Relaxed surfaces of SSeSc4O4 (P-3m1)

Miller indices refer to the conventional cell with roughly a = 3.5 Å, c = 12.7 Å. A slab's termination, or an adsorbate's site, needn't be the most stable one. Unless it was free, the lattice is the bulk crystal's, which may come from another functional.

A (01-12) slab (16 O, 4 S, 16 Sc and 4 Se atoms), relaxed in r2SCAN+rVV10:
40
Lattice="3.5455 0 0 0 14.0867 0 0 0 24.87" pbc="T T F"
O 0 2.517 7.629
O 1.773 9.704 7.58
Se 0 5.735 7.962
S 1.773 12.795 8.131
Sc 1.773 3.409 8.192
Sc 0 10.578 8.178
Sc 1.773 7.848 8.482
Sc 0 0.687 8.578
O 0 8.721 9.189
O 1.773 1.576 9.252
O 1.773 3.986 10.21
O 0 11.12 10.201
Sc 0 4.886 10.887
Sc 1.773 12.034 10.873
Se 1.773 7.016 11.051
S 0 14.061 11.086
Sc 1.773 2.083 11.237
Sc 0 9.228 11.193
O 0 2.988 11.882
O 1.773 10.123 11.864
O 0 5.302 13.006
O 1.773 12.438 12.988
Sc 0 13.343 13.633
Sc 1.773 6.197 13.677
S 1.773 1.364 13.784
Se 0 8.41 13.819
Sc 0 3.391 13.997
Sc 1.773 10.539 13.983
O 1.773 4.305 14.669
O 0 11.439 14.66
O 0 13.849 15.618
O 1.773 6.704 15.681
Sc 1.773 0.652 16.292
Sc 0 7.577 16.388
S 0 2.63 16.739
Sc 1.773 4.847 16.692
Sc 0 12.017 16.678
Se 1.773 9.69 16.908
O 1.773 12.908 17.241
O 0 5.721 17.29

A (01-13) slab (20 O, 5 S, 20 Sc and 5 Se atoms), relaxed in r2SCAN+rVV10 with the first 20 atoms held:
50
Lattice="3.5455 0 0 -1.7728 15.6708 0 0 0 26.6762" pbc="T T F"
O 1.773 3.771 11.248
Sc 0 9.078 11.187
Se 1.773 6.933 11.481
O 1.773 10.095 11.714
Sc 0 4.788 11.774
O 1.773 12.608 12.418
Sc 1.773 2.043 12.503
S 0 0 12.723
Sc 0 13.628 12.942
O 0 3.063 13.027
O 0 5.576 13.732
Sc 1.773 10.883 13.671
Se 0 8.738 13.965
O 0 11.9 14.198
Sc 1.773 6.593 14.258
O 0 14.412 14.902
Sc 0 3.848 14.987
S 1.773 1.805 15.207
Sc 1.773 15.433 15.426
O 1.773 4.868 15.511
O 1.773 8.917 7.557
S 1.773 12.002 7.592
Sc 0 13.942 7.888
Sc 0 9.88 8.012
O 1.773 14.998 8.042
Se 0 5.182 8.628
Sc 1.773 7.272 8.785
O 0 2.136 8.86
Sc 1.773 3.023 9.292
O 0 8.261 9.323
Sc 0 0.383 9.874
O 0 10.791 9.913
S 0 13.849 10.301
Sc 1.773 11.794 10.444
O 1.773 1.261 10.536
O 1.773 7.388 16.238
Sc 0 12.725 16.186
Se 1.773 10.577 16.399
O 1.773 13.716 16.73
Sc 0 8.264 16.928
O 0 0.568 17.286
Sc 1.773 5.616 17.456
Sc 1.773 1.568 17.795
S 0 3.526 17.889
O 0 6.507 17.928
Sc 1.773 14.657 18.632
O 0 9.365 18.732
Sc 1.773 10.425 18.905
O 0 15.633 19.059
Se 0 12.484 19.267

A (01-12) slab (24 O, 6 S, 24 Sc and 6 Se atoms), relaxed in r2SCAN+rVV10 with the first 20 atoms held:
60
Lattice="3.5455 0 0 0 14.0867 0 0 0 30.3968" pbc="T T F"
O 0 5.311 13.03
O 1.773 12.464 12.977
Sc 1.773 6.219 13.727
Sc 0 13.376 13.672
S 1.773 1.339 13.817
Se 0 8.382 13.817
Sc 1.773 10.545 13.906
Sc 0 3.388 13.961
O 0 11.453 14.604
O 1.773 4.3 14.657
O 0 13.802 15.74
O 1.773 6.65 15.793
Sc 1.773 0.628 16.436
Sc 0 7.557 16.491
S 0 2.677 16.58
Se 1.773 9.721 16.58
Sc 1.773 4.727 16.725
Sc 0 11.884 16.669
O 0 5.639 17.42
O 1.773 12.792 17.367
O 0 2.527 7.639
O 1.773 9.71 7.585
Se 0 5.739 7.965
S 1.773 12.805 8.132
Sc 1.773 3.419 8.205
Sc 0 10.586 8.18
Sc 1.773 7.849 8.482
Sc 0 0.696 8.582
O 0 8.722 9.187
O 1.773 1.583 9.257
O 1.773 3.989 10.226
O 0 11.129 10.2
Sc 0 4.894 10.907
Sc 1.773 12.05 10.871
Se 1.773 7.014 11.058
S 0 14.074 11.094
Sc 1.773 2.073 11.241
Sc 0 9.218 11.181
O 1.773 10.123 11.842
O 0 2.985 11.888
O 1.773 1.031 18.508
O 0 7.98 18.555
Sc 0 1.943 19.156
Sc 1.773 8.885 19.216
S 1.773 4.028 19.303
Se 0 11.088 19.339
Sc 0 6.052 19.526
Sc 1.773 13.208 19.49
O 0 0.026 20.171
O 1.773 6.974 20.197
O 0 2.433 21.139
O 1.773 9.38 21.21
Sc 1.773 3.32 21.815
Sc 0 10.254 21.915
Sc 0 0.596 22.192
Sc 1.773 7.516 22.217
S 0 5.297 22.265
Se 1.773 12.363 22.432
O 1.773 1.489 22.758
O 0 8.393 22.812
